Relaxed structures from a DFT study of Mn at the Σ13 (510)[001] symmetric tilt grain boundary in fcc Cu

They can include metastable forms and reference structures, such as a clean host or a free molecule. Learned potentials proposed many of the starting structures, and made any amorphous part.

A slab (Cu203Mn, net moment 4.8 μB), relaxed in r2SCAN with the first 36 atoms held:
204
Lattice="10.727 0 0 0 9.1162 0 0 0 36.42" pbc="T T F"
Cu 0.897 6.409 17.013
Cu 4.473 6.409 17.013
Cu 8.048 6.409 17.013
Cu 2.685 8.138 17.146
Cu 6.261 8.138 17.146
Cu 9.836 8.138 17.146
Cu 0.897 0.931 17.391
Cu 4.473 0.931 17.391
Cu 8.048 0.931 17.391
Cu 2.685 2.721 17.74
Cu 6.261 2.721 17.74
Cu 9.836 2.721 17.74
Cu 2.685 0.624 18.911
Cu 6.261 0.624 18.911
Cu 9.836 0.624 18.911
Cu 0.897 4.307 18.859
Cu 4.473 4.307 18.859
Cu 8.048 4.307 18.859
Cu 2.685 6.146 18.915
Cu 6.261 6.146 18.915
Cu 9.836 6.146 18.915
Cu 0.897 7.982 18.912
Cu 4.473 7.982 18.912
Cu 8.048 7.982 18.912
Cu 2.685 2.747 20.052
Cu 6.261 2.747 20.052
Cu 9.836 2.747 20.052
Cu 0.897 0.942 20.418
Cu 4.473 0.942 20.418
Cu 8.048 0.942 20.418
Cu 2.685 8.139 20.676
Cu 6.261 8.139 20.676
Cu 9.836 8.139 20.676
Cu 0.897 6.412 20.809
Cu 4.473 6.412 20.809
Cu 8.048 6.412 20.809
Cu 0.903 8.667 6.488
Cu 4.479 8.667 6.488
Cu 8.054 8.667 6.488
Cu 2.691 1.253 6.798
Cu 6.267 1.253 6.798
Cu 9.842 1.253 6.798
Cu 0.903 2.987 7.113
Cu 4.479 2.987 7.113
Cu 8.055 2.986 7.113
Cu 2.691 4.727 7.43
Cu 6.267 4.727 7.43
Cu 9.842 4.727 7.43
Cu 0.903 6.476 7.716
Cu 4.479 6.476 7.715
Cu 8.054 6.476 7.716
Cu 2.69 8.204 8.066
Cu 6.266 8.204 8.066
Cu 9.842 8.204 8.065
Cu 0.903 0.898 8.487
Cu 4.479 0.899 8.487
Cu 8.055 0.899 8.487
Cu 2.691 2.661 8.824
Cu 6.267 2.661 8.824
Cu 9.843 2.661 8.824
Cu 0.904 4.413 9.139
Cu 4.479 4.413 9.139
Cu 8.055 4.413 9.139
Cu 2.692 6.15 9.475
Cu 6.267 6.15 9.475
Cu 9.843 6.15 9.475
Cu 0.904 7.896 9.842
Cu 4.479 7.896 9.842
Cu 8.055 7.896 9.841
Cu 2.692 0.538 10.216
Cu 6.267 0.538 10.216
Cu 9.843 0.538 10.216
Cu 0.903 2.304 10.576
Cu 4.479 2.304 10.576
Cu 8.055 2.304 10.576
Cu 2.692 4.048 10.915
Cu 6.268 4.048 10.915
Cu 9.843 4.048 10.915
Cu 0.904 5.785 11.242
Cu 4.479 5.785 11.241
Cu 8.055 5.785 11.241
Cu 2.691 7.535 11.584
Cu 6.266 7.535 11.583
Cu 9.842 7.535 11.583
Cu 0.902 0.185 11.958
Cu 4.478 0.185 11.957
Cu 8.053 0.185 11.957
Cu 2.689 1.948 12.335
Cu 6.265 1.948 12.334
Cu 9.841 1.948 12.335
Cu 0.901 3.702 12.686
Cu 4.477 3.702 12.685
Cu 8.052 3.702 12.685
Cu 2.689 5.443 13.008
Cu 6.264 5.444 13.008
Cu 9.84 5.444 13.008
Cu 0.901 7.179 13.334
Cu 4.476 7.179 13.334
Cu 8.052 7.179 13.334
Cu 2.688 8.923 13.688
Cu 6.263 8.923 13.688
Cu 9.839 8.923 13.688
Cu 0.9 1.591 14.067
Cu 4.476 1.591 14.066
Cu 8.051 1.591 14.066
Cu 2.688 3.385 14.448
Cu 6.263 3.385 14.448
Cu 9.839 3.385 14.448
Cu 0.899 5.127 14.8
Cu 4.475 5.127 14.8
Cu 8.05 5.127 14.8
Cu 2.687 6.803 15.112
Cu 6.262 6.803 15.112
Cu 9.838 6.803 15.112
Cu 0.898 8.531 15.426
Cu 4.474 8.531 15.427
Cu 8.05 8.531 15.427
Cu 2.686 1.22 15.745
Cu 6.262 1.22 15.745
Cu 9.837 1.22 15.745
Cu 0.898 3.086 16.151
Cu 4.474 3.086 16.152
Cu 8.049 3.086 16.151
Cu 2.685 4.819 16.666
Cu 6.26 4.819 16.666
Cu 9.836 4.819 16.666
Cu 2.684 4.826 21.164
Cu 6.26 4.826 21.163
Cu 9.836 4.826 21.164
Cu 0.897 3.094 21.656
Cu 4.473 3.094 21.657
Cu 8.049 3.093 21.657
Cu 2.685 1.236 22.056
Cu 6.261 1.238 22.055
Cu 9.836 1.237 22.056
Cu 0.898 8.542 22.383
Cu 4.473 8.541 22.384
Cu 8.05 8.541 22.384
Cu 2.685 6.808 22.713
Cu 6.261 6.807 22.715
Cu 9.836 6.807 22.713
Cu 0.897 5.13 23.021
Cu 4.472 5.131 23.02
Cu 8.05 5.131 23.02
Cu 2.685 3.393 23.365
Cu 6.261 3.393 23.362
Cu 9.837 3.393 23.365
Cu 0.898 1.603 23.74
Cu 4.473 1.602 23.74
Cu 8.05 1.602 23.74
Cu 2.687 8.935 24.117
Cu 6.262 8.937 24.112
Cu 9.839 8.935 24.117
Cu 0.899 7.186 24.48
Cu 4.473 7.186 24.482
Cu 8.053 7.186 24.482
Cu 2.686 5.444 24.822
Cu 6.263 5.441 24.819
Cu 9.84 5.444 24.822
Cu 0.9 3.709 25.141
Cu 4.476 3.709 25.137
Cu 8.051 3.709 25.137
Cu 2.688 1.966 25.474
Cu 6.264 1.968 25.473
Cu 9.839 1.965 25.474
Cu 0.9 0.199 25.845
Cu 4.478 0.204 25.843
Cu 8.05 0.204 25.843
Cu 2.687 7.544 26.231
Cu 6.265 7.542 26.216
Cu 9.842 7.545 26.23
Cu 0.901 5.795 26.586
Cu 4.479 5.79 26.582
Cu 8.05 5.791 26.582
Cu 2.69 4.054 26.924
Cu 6.264 4.061 26.928
Cu 9.838 4.054 26.924
Cu 0.901 2.31 27.247
Cu 4.477 2.329 27.249
Cu 8.052 2.329 27.249
Cu 2.692 0.572 27.576
Cu 6.264 0.573 27.576
Cu 9.836 0.571 27.576
Cu 4.486 7.916 27.93
Cu 8.042 7.916 27.93
Cu 0.901 7.906 27.96
Cu 2.677 6.099 28.372
Cu 6.263 6.096 28.373
Cu 9.849 6.099 28.372
Cu 0.899 4.359 28.683
Cu 4.466 4.379 28.702
Cu 8.061 4.379 28.702
Cu 2.684 2.63 28.97
Cu 9.844 2.629 28.97
Cu 6.263 2.654 28.965
Cu 0.901 0.883 29.296
Cu 4.494 0.916 29.282
Cu 8.033 0.916 29.282
Cu 2.719 8.302 29.608
Cu 6.264 8.275 29.615
Cu 9.809 8.303 29.609
Cu 4.458 6.574 29.94
Cu 8.069 6.575 29.94
Mn 0.898 6.53 30.159

A slab (Cu203Mn, net moment 4.7 μB), relaxed in r2SCAN with the first 36 atoms held:
204
Lattice="10.727 0 0 0 9.1162 0 0 0 36.42" pbc="T T F"
Cu 0.897 6.409 17.013
Cu 4.473 6.409 17.013
Cu 8.048 6.409 17.013
Cu 2.685 8.138 17.146
Cu 6.261 8.138 17.146
Cu 9.836 8.138 17.146
Cu 0.897 0.931 17.391
Cu 4.473 0.931 17.391
Cu 8.048 0.931 17.391
Cu 2.685 2.721 17.74
Cu 6.261 2.721 17.74
Cu 9.836 2.721 17.74
Cu 2.685 0.624 18.911
Cu 6.261 0.624 18.911
Cu 9.836 0.624 18.911
Cu 0.897 4.307 18.859
Cu 4.473 4.307 18.859
Cu 8.048 4.307 18.859
Cu 2.685 6.146 18.915
Cu 6.261 6.146 18.915
Cu 9.836 6.146 18.915
Cu 0.897 7.982 18.912
Cu 4.473 7.982 18.912
Cu 8.048 7.982 18.912
Cu 2.685 2.747 20.052
Cu 6.261 2.747 20.052
Cu 9.836 2.747 20.052
Cu 0.897 0.942 20.418
Cu 4.473 0.942 20.418
Cu 8.048 0.942 20.418
Cu 2.685 8.139 20.676
Cu 6.261 8.139 20.676
Cu 9.836 8.139 20.676
Cu 0.897 6.412 20.809
Cu 4.473 6.412 20.809
Cu 8.048 6.412 20.809
Cu 4.531 8.636 6.486
Cu 8.004 8.634 6.486
Cu 0.904 8.682 6.478
Cu 2.748 1.196 6.794
Cu 9.785 1.195 6.794
Cu 6.269 1.266 6.795
Mn 0.903 3.027 6.867
Cu 4.465 2.989 7.106
Cu 8.071 2.991 7.107
Cu 6.267 4.714 7.435
Cu 2.745 4.781 7.444
Cu 9.791 4.782 7.444
Cu 0.904 6.464 7.693
Cu 4.521 6.485 7.736
Cu 8.014 6.484 7.737
Cu 2.703 8.178 8.052
Cu 6.267 8.223 8.109
Cu 9.831 8.177 8.052
Cu 0.903 0.902 8.462
Cu 4.49 0.893 8.494
Cu 8.046 0.893 8.494
Cu 2.684 2.664 8.796
Cu 6.268 2.657 8.824
Cu 9.851 2.663 8.796
Cu 0.905 4.414 9.111
Cu 4.489 4.407 9.154
Cu 8.047 4.407 9.154
Cu 6.268 6.144 9.499
Cu 2.695 6.154 9.489
Cu 9.841 6.153 9.489
Cu 0.904 7.892 9.827
Cu 4.478 7.897 9.858
Cu 8.058 7.896 9.858
Cu 2.687 0.537 10.201
Cu 6.268 0.541 10.234
Cu 9.848 0.537 10.201
Cu 0.903 2.304 10.552
Cu 4.475 2.3 10.576
Cu 8.059 2.3 10.577
Cu 2.687 4.044 10.904
Cu 6.267 4.04 10.925
Cu 9.848 4.044 10.904
Cu 0.903 5.784 11.24
Cu 4.476 5.783 11.251
Cu 8.057 5.783 11.251
Cu 2.684 7.539 11.587
Cu 6.266 7.537 11.595
Cu 9.848 7.539 11.587
Cu 0.902 0.188 11.95
Cu 4.47 0.188 11.962
Cu 8.061 0.188 11.962
Cu 2.683 1.947 12.328
Cu 6.265 1.947 12.34
Cu 9.847 1.947 12.328
Cu 0.901 3.699 12.679
Cu 4.471 3.699 12.685
Cu 8.058 3.699 12.685
Cu 2.685 5.441 13.005
Cu 6.264 5.442 13.011
Cu 9.844 5.441 13.005
Cu 0.901 7.18 13.336
Cu 4.473 7.18 13.336
Cu 8.056 7.18 13.336
Cu 2.684 8.924 13.691
Cu 6.263 8.925 13.689
Cu 9.843 8.924 13.691
Cu 0.9 1.591 14.067
Cu 4.471 1.592 14.067
Cu 8.055 1.592 14.067
Cu 2.685 3.384 14.448
Cu 6.263 3.385 14.447
Cu 9.841 3.384 14.448
Cu 0.899 5.126 14.799
Cu 4.473 5.127 14.799
Cu 8.052 5.127 14.799
Cu 2.686 6.802 15.112
Cu 6.262 6.803 15.112
Cu 9.839 6.802 15.112
Cu 0.898 8.53 15.429
Cu 4.474 8.531 15.427
Cu 8.05 8.531 15.427
Cu 2.685 1.22 15.747
Cu 6.262 1.221 15.745
Cu 9.838 1.22 15.747
Cu 0.898 3.086 16.153
Cu 4.474 3.086 16.152
Cu 8.049 3.086 16.151
Cu 2.685 4.819 16.668
Cu 6.26 4.819 16.666
Cu 9.836 4.819 16.667
Cu 2.685 4.826 21.164
Cu 6.26 4.825 21.164
Cu 9.836 4.826 21.164
Cu 0.898 3.093 21.657
Cu 4.473 3.093 21.657
Cu 8.049 3.093 21.658
Cu 2.685 1.238 22.054
Cu 6.261 1.238 22.054
Cu 9.836 1.238 22.054
Cu 0.898 8.541 22.382
Cu 4.474 8.541 22.383
Cu 8.049 8.541 22.383
Cu 2.685 6.807 22.714
Cu 6.261 6.807 22.714
Cu 9.836 6.807 22.714
Cu 0.897 5.13 23.021
Cu 4.473 5.13 23.021
Cu 8.048 5.13 23.021
Cu 2.686 3.393 23.364
Cu 6.261 3.392 23.365
Cu 9.837 3.392 23.364
Cu 0.898 1.601 23.741
Cu 4.474 1.602 23.741
Cu 8.05 1.602 23.741
Cu 2.687 8.938 24.112
Cu 6.263 8.938 24.112
Cu 9.838 8.938 24.112
Cu 0.899 7.186 24.48
Cu 4.475 7.186 24.48
Cu 8.051 7.186 24.48
Cu 2.688 5.442 24.822
Cu 6.263 5.442 24.822
Cu 9.839 5.442 24.822
Cu 0.9 3.707 25.139
Cu 4.476 3.707 25.139
Cu 8.052 3.707 25.139
Cu 2.689 1.966 25.476
Cu 6.264 1.966 25.476
Cu 9.84 1.966 25.476
Cu 0.9 0.204 25.845
Cu 4.476 0.204 25.845
Cu 8.052 0.204 25.845
Cu 2.689 7.545 26.219
Cu 6.265 7.545 26.219
Cu 9.84 7.545 26.219
Cu 0.9 5.792 26.582
Cu 4.476 5.792 26.582
Cu 8.052 5.792 26.582
Cu 2.688 4.057 26.928
Cu 6.264 4.057 26.927
Cu 9.84 4.057 26.928
Cu 0.901 2.326 27.253
Cu 4.476 2.326 27.253
Cu 8.052 2.326 27.253
Cu 2.688 0.57 27.579
Cu 6.263 0.571 27.579
Cu 9.839 0.571 27.579
Cu 0.9 7.916 27.934
Cu 4.476 7.916 27.934
Cu 8.051 7.916 27.934
Cu 2.687 6.1 28.362
Cu 6.263 6.1 28.362
Cu 9.838 6.1 28.362
Cu 0.899 4.377 28.699
Cu 4.475 4.377 28.699
Cu 8.051 4.377 28.699
Cu 2.688 2.634 28.968
Cu 6.264 2.635 28.968
Cu 9.839 2.635 28.968
Cu 0.9 0.898 29.286
Cu 4.476 0.898 29.286
Cu 8.051 0.898 29.286
Cu 2.688 8.278 29.612
Cu 6.263 8.278 29.612
Cu 9.839 8.278 29.612
Cu 0.899 6.572 29.936
Cu 4.475 6.572 29.936
Cu 8.051 6.572 29.936

A slab (Cu203Mn, net moment 4.6 μB), relaxed in r2SCAN with the first 36 atoms held:
204
Lattice="10.727 0 0 0 9.1162 0 0 0 36.42" pbc="T T F"
Cu 0.897 6.409 17.013
Cu 4.473 6.409 17.013
Cu 8.048 6.409 17.013
Cu 2.685 8.138 17.146
Cu 6.261 8.138 17.146
Cu 9.836 8.138 17.146
Cu 0.897 0.931 17.391
Cu 4.473 0.931 17.391
Cu 8.048 0.931 17.391
Cu 2.685 2.721 17.74
Cu 6.261 2.721 17.74
Cu 9.836 2.721 17.74
Cu 2.685 0.624 18.911
Cu 6.261 0.624 18.911
Cu 9.836 0.624 18.911
Cu 0.897 4.307 18.859
Cu 4.473 4.307 18.859
Cu 8.048 4.307 18.859
Cu 2.685 6.146 18.915
Cu 6.261 6.146 18.915
Cu 9.836 6.146 18.915
Cu 0.897 7.982 18.912
Cu 4.473 7.982 18.912
Cu 8.048 7.982 18.912
Cu 2.685 2.747 20.052
Cu 6.261 2.747 20.052
Cu 9.836 2.747 20.052
Cu 0.897 0.942 20.418
Cu 4.473 0.942 20.418
Cu 8.048 0.942 20.418
Cu 2.685 8.139 20.676
Cu 6.261 8.139 20.676
Cu 9.836 8.139 20.676
Cu 0.897 6.412 20.809
Cu 4.473 6.412 20.809
Cu 8.048 6.412 20.809
Cu 0.906 8.844 6.434
Cu 4.469 8.668 6.483
Cu 8.066 8.669 6.483
Cu 6.268 1.22 6.795
Cu 2.739 1.316 6.795
Cu 9.798 1.314 6.795
Cu 0.905 3.003 7.104
Cu 4.549 2.98 7.114
Cu 7.987 2.978 7.114
Cu 2.758 4.648 7.427
Cu 9.777 4.647 7.426
Cu 6.269 4.766 7.438
Mn 0.904 6.456 7.481
Cu 4.446 6.482 7.709
Cu 8.09 6.484 7.709
Cu 6.267 8.184 8.053
Cu 2.682 8.255 8.053
Cu 9.855 8.255 8.051
Cu 0.905 0.932 8.495
Cu 4.498 0.898 8.497
Cu 8.039 0.897 8.497
Cu 9.825 2.649 8.843
Cu 2.712 2.651 8.844
Cu 6.268 2.662 8.845
Cu 0.904 4.403 9.125
Cu 4.497 4.417 9.156
Cu 8.04 4.416 9.155
Cu 2.682 6.151 9.449
Cu 9.855 6.151 9.448
Cu 6.268 6.162 9.478
Cu 0.905 7.897 9.82
Cu 4.473 7.894 9.838
Cu 8.064 7.894 9.837
Cu 2.692 0.537 10.222
Cu 6.268 0.526 10.224
Cu 9.845 0.536 10.221
Cu 0.904 2.307 10.586
Cu 4.485 2.301 10.589
Cu 8.05 2.3 10.589
Cu 2.693 4.053 10.911
Cu 6.268 4.053 10.93
Cu 9.842 4.053 10.912
Cu 0.903 5.785 11.226
Cu 4.477 5.79 11.244
Cu 8.057 5.79 11.244
Cu 2.686 7.531 11.577
Cu 6.267 7.533 11.585
Cu 9.848 7.531 11.577
Cu 0.902 0.184 11.959
Cu 4.476 0.181 11.96
Cu 8.056 0.181 11.959
Cu 2.689 1.95 12.336
Cu 6.265 1.946 12.341
Cu 9.842 1.95 12.336
Cu 0.902 3.706 12.686
Cu 4.475 3.706 12.69
Cu 8.055 3.705 12.69
Cu 2.686 5.444 13.006
Cu 6.265 5.446 13.014
Cu 9.843 5.444 13.006
Cu 0.901 7.177 13.331
Cu 4.474 7.178 13.334
Cu 8.055 7.178 13.334
Cu 2.686 8.922 13.687
Cu 6.264 8.921 13.689
Cu 9.841 8.922 13.686
Cu 0.9 1.593 14.068
Cu 4.474 1.591 14.067
Cu 8.053 1.591 14.067
Cu 2.687 3.386 14.45
Cu 6.263 3.386 14.449
Cu 9.84 3.385 14.45
Cu 0.899 5.128 14.802
Cu 4.473 5.128 14.802
Cu 8.053 5.128 14.803
Cu 2.686 6.803 15.112
Cu 6.262 6.803 15.113
Cu 9.839 6.803 15.112
Cu 0.899 8.53 15.426
Cu 4.474 8.531 15.427
Cu 8.051 8.531 15.426
Cu 2.686 1.219 15.746
Cu 6.262 1.22 15.745
Cu 9.838 1.219 15.745
Cu 0.898 3.087 16.154
Cu 4.474 3.086 16.152
Cu 8.049 3.086 16.152
Cu 2.684 4.819 16.668
Cu 6.26 4.819 16.667
Cu 9.836 4.819 16.668
Cu 2.685 4.826 21.164
Cu 6.26 4.825 21.164
Cu 9.836 4.826 21.164
Cu 0.898 3.093 21.658
Cu 4.473 3.093 21.657
Cu 8.049 3.093 21.658
Cu 2.685 1.238 22.054
Cu 6.261 1.238 22.054
Cu 9.836 1.238 22.054
Cu 0.898 8.541 22.382
Cu 4.473 8.541 22.383
Cu 8.049 8.541 22.383
Cu 2.685 6.807 22.714
Cu 6.261 6.807 22.714
Cu 9.836 6.807 22.714
Cu 0.897 5.131 23.021
Cu 4.473 5.13 23.021
Cu 8.048 5.13 23.021
Cu 2.686 3.392 23.364
Cu 6.261 3.392 23.365
Cu 9.837 3.392 23.365
Cu 0.898 1.601 23.741
Cu 4.474 1.601 23.741
Cu 8.05 1.601 23.741
Cu 2.687 8.938 24.112
Cu 6.263 8.938 24.112
Cu 9.838 8.938 24.112
Cu 0.9 7.186 24.48
Cu 4.475 7.186 24.48
Cu 8.051 7.186 24.48
Cu 2.688 5.441 24.822
Cu 6.263 5.442 24.822
Cu 9.839 5.441 24.822
Cu 0.9 3.707 25.139
Cu 4.476 3.707 25.139
Cu 8.052 3.707 25.139
Cu 2.689 1.966 25.476
Cu 6.264 1.966 25.476
Cu 9.84 1.966 25.476
Cu 0.9 0.204 25.845
Cu 4.476 0.204 25.845
Cu 8.052 0.204 25.845
Cu 2.689 7.545 26.219
Cu 6.265 7.545 26.219
Cu 9.84 7.545 26.219
Cu 0.901 5.792 26.582
Cu 4.476 5.792 26.582
Cu 8.052 5.792 26.582
Cu 2.688 4.057 26.928
Cu 6.264 4.057 26.928
Cu 9.84 4.057 26.928
Cu 0.901 2.326 27.252
Cu 4.476 2.326 27.253
Cu 8.052 2.326 27.253
Cu 2.688 0.57 27.579
Cu 6.264 0.57 27.579
Cu 9.839 0.57 27.579
Cu 0.9 7.915 27.934
Cu 4.476 7.915 27.934
Cu 8.052 7.916 27.934
Cu 2.687 6.1 28.362
Cu 6.263 6.1 28.362
Cu 9.838 6.1 28.362
Cu 0.9 4.377 28.699
Cu 4.475 4.377 28.699
Cu 8.051 4.377 28.699
Cu 2.688 2.634 28.968
Cu 6.264 2.634 28.968
Cu 9.839 2.634 28.968
Cu 0.9 0.898 29.285
Cu 4.476 0.898 29.286
Cu 8.052 0.898 29.285
Cu 2.688 8.278 29.612
Cu 6.264 8.278 29.612
Cu 9.839 8.278 29.612
Cu 0.9 6.572 29.936
Cu 4.475 6.572 29.936
Cu 8.051 6.572 29.935

A slab (Cu203Mn, net moment 4.7 μB), relaxed in r2SCAN with the first 36 atoms held:
204
Lattice="10.727 0 0 0 9.1162 0 0 0 36.42" pbc="T T F"
Cu 0.897 6.409 17.013
Cu 4.473 6.409 17.013
Cu 8.048 6.409 17.013
Cu 2.685 8.138 17.146
Cu 6.261 8.138 17.146
Cu 9.836 8.138 17.146
Cu 0.897 0.931 17.391
Cu 4.473 0.931 17.391
Cu 8.048 0.931 17.391
Cu 2.685 2.721 17.74
Cu 6.261 2.721 17.74
Cu 9.836 2.721 17.74
Cu 2.685 0.624 18.911
Cu 6.261 0.624 18.911
Cu 9.836 0.624 18.911
Cu 0.897 4.307 18.859
Cu 4.473 4.307 18.859
Cu 8.048 4.307 18.859
Cu 2.685 6.146 18.915
Cu 6.261 6.146 18.915
Cu 9.836 6.146 18.915
Cu 0.897 7.982 18.912
Cu 4.473 7.982 18.912
Cu 8.048 7.982 18.912
Cu 2.685 2.747 20.052
Cu 6.261 2.747 20.052
Cu 9.836 2.747 20.052
Cu 0.897 0.942 20.418
Cu 4.473 0.942 20.418
Cu 8.048 0.942 20.418
Cu 2.685 8.139 20.676
Cu 6.261 8.139 20.676
Cu 9.836 8.139 20.676
Cu 0.897 6.412 20.809
Cu 4.473 6.412 20.809
Cu 8.048 6.412 20.809
Cu 0.84 8.592 6.48
Cu 4.542 8.593 6.48
Cu 8.055 8.674 6.485
Mn 2.691 1.3 6.555
Cu 6.252 1.252 6.787
Cu 9.859 1.252 6.786
Cu 0.85 3.04 7.126
Cu 4.534 3.039 7.127
Cu 8.055 2.979 7.112
Cu 2.692 4.712 7.421
Cu 6.302 4.748 7.441
Cu 9.808 4.747 7.441
Cu 0.894 6.452 7.723
Cu 4.488 6.452 7.723
Cu 8.055 6.494 7.73
Cu 2.691 8.19 8.017
Cu 6.284 8.205 8.09
Cu 9.826 8.205 8.09
Cu 0.912 0.897 8.456
Cu 4.471 0.897 8.456
Cu 8.056 0.898 8.486
Cu 2.692 2.655 8.794
Cu 6.278 2.656 8.831
Cu 9.833 2.656 8.831
Cu 0.899 4.415 9.155
Cu 4.486 4.415 9.155
Cu 8.056 4.41 9.155
Cu 2.692 6.146 9.471
Cu 9.84 6.15 9.49
Cu 6.271 6.15 9.491
Cu 0.91 7.897 9.831
Cu 4.474 7.897 9.83
Cu 8.056 7.898 9.864
Cu 2.692 0.534 10.185
Cu 6.264 0.537 10.217
Cu 9.847 0.537 10.217
Cu 0.908 2.298 10.564
Cu 4.475 2.298 10.563
Cu 8.055 2.297 10.584
Cu 2.692 4.044 10.911
Cu 6.266 4.044 10.922
Cu 9.844 4.044 10.922
Cu 0.907 5.788 11.245
Cu 4.475 5.789 11.245
Cu 8.055 5.785 11.253
Cu 2.691 7.539 11.58
Cu 6.259 7.538 11.589
Cu 9.849 7.538 11.589
Cu 0.909 0.185 11.953
Cu 4.471 0.185 11.953
Cu 8.053 0.185 11.964
Cu 2.689 1.942 12.325
Cu 6.26 1.944 12.333
Cu 9.846 1.944 12.333
Cu 0.904 3.699 12.682
Cu 4.473 3.7 12.682
Cu 8.052 3.7 12.688
Cu 2.689 5.443 13.008
Cu 6.261 5.444 13.01
Cu 9.843 5.444 13.01
Cu 0.904 7.18 13.337
Cu 4.473 7.18 13.337
Cu 8.052 7.18 13.336
Cu 2.688 8.923 13.69
Cu 6.26 8.924 13.689
Cu 9.843 8.923 13.689
Cu 0.902 1.591 14.066
Cu 4.473 1.591 14.066
Cu 8.051 1.591 14.065
Cu 2.688 3.382 14.445
Cu 6.261 3.384 14.446
Cu 9.841 3.384 14.446
Cu 0.9 5.126 14.8
Cu 4.474 5.126 14.8
Cu 8.051 5.127 14.8
Cu 2.687 6.802 15.114
Cu 6.262 6.802 15.113
Cu 9.838 6.803 15.113
Cu 0.899 8.531 15.428
Cu 4.474 8.531 15.428
Cu 8.05 8.532 15.427
Cu 2.686 1.22 15.747
Cu 6.261 1.22 15.745
Cu 9.837 1.22 15.745
Cu 0.898 3.086 16.152
Cu 4.473 3.086 16.152
Cu 8.049 3.085 16.15
Cu 2.685 4.818 16.666
Cu 6.26 4.818 16.666
Cu 9.836 4.819 16.666
Cu 2.685 4.826 21.164
Cu 6.26 4.825 21.164
Cu 9.836 4.826 21.164
Cu 0.898 3.093 21.658
Cu 4.473 3.093 21.658
Cu 8.049 3.093 21.658
Cu 2.685 1.238 22.054
Cu 6.261 1.238 22.054
Cu 9.836 1.238 22.054
Cu 0.898 8.541 22.383
Cu 4.474 8.541 22.383
Cu 8.049 8.541 22.383
Cu 2.685 6.807 22.714
Cu 6.261 6.807 22.714
Cu 9.836 6.807 22.714
Cu 0.897 5.13 23.021
Cu 4.473 5.13 23.021
Cu 8.048 5.13 23.021
Cu 2.686 3.392 23.364
Cu 6.261 3.393 23.365
Cu 9.837 3.393 23.364
Cu 0.898 1.601 23.741
Cu 4.474 1.601 23.741
Cu 8.05 1.602 23.741
Cu 2.687 8.938 24.112
Cu 6.263 8.938 24.112
Cu 9.838 8.938 24.112
Cu 0.899 7.186 24.48
Cu 4.475 7.186 24.48
Cu 8.051 7.186 24.48
Cu 2.688 5.442 24.822
Cu 6.263 5.442 24.822
Cu 9.839 5.441 24.822
Cu 0.9 3.707 25.139
Cu 4.476 3.707 25.139
Cu 8.052 3.707 25.139
Cu 2.689 1.966 25.476
Cu 6.264 1.966 25.476
Cu 9.84 1.966 25.476
Cu 0.9 0.204 25.845
Cu 4.476 0.204 25.845
Cu 8.052 0.204 25.845
Cu 2.689 7.545 26.219
Cu 6.265 7.545 26.219
Cu 9.84 7.545 26.219
Cu 0.901 5.792 26.582
Cu 4.476 5.792 26.582
Cu 8.052 5.792 26.582
Cu 2.688 4.057 26.928
Cu 6.264 4.057 26.928
Cu 9.839 4.057 26.928
Cu 0.901 2.326 27.253
Cu 4.476 2.326 27.253
Cu 8.052 2.326 27.253
Cu 2.688 0.57 27.579
Cu 6.264 0.57 27.579
Cu 9.839 0.57 27.579
Cu 0.9 7.915 27.934
Cu 4.476 7.915 27.934
Cu 8.052 7.915 27.934
Cu 2.687 6.1 28.362
Cu 6.263 6.1 28.362
Cu 9.838 6.1 28.362
Cu 0.9 4.377 28.699
Cu 4.475 4.377 28.699
Cu 8.051 4.377 28.699
Cu 2.688 2.634 28.968
Cu 6.264 2.634 28.968
Cu 9.839 2.634 28.968
Cu 0.9 0.898 29.285
Cu 4.476 0.898 29.285
Cu 8.052 0.898 29.285
Cu 2.688 8.278 29.612
Cu 6.263 8.278 29.612
Cu 9.839 8.278 29.612
Cu 0.9 6.572 29.936
Cu 4.475 6.572 29.936
Cu 8.051 6.572 29.936
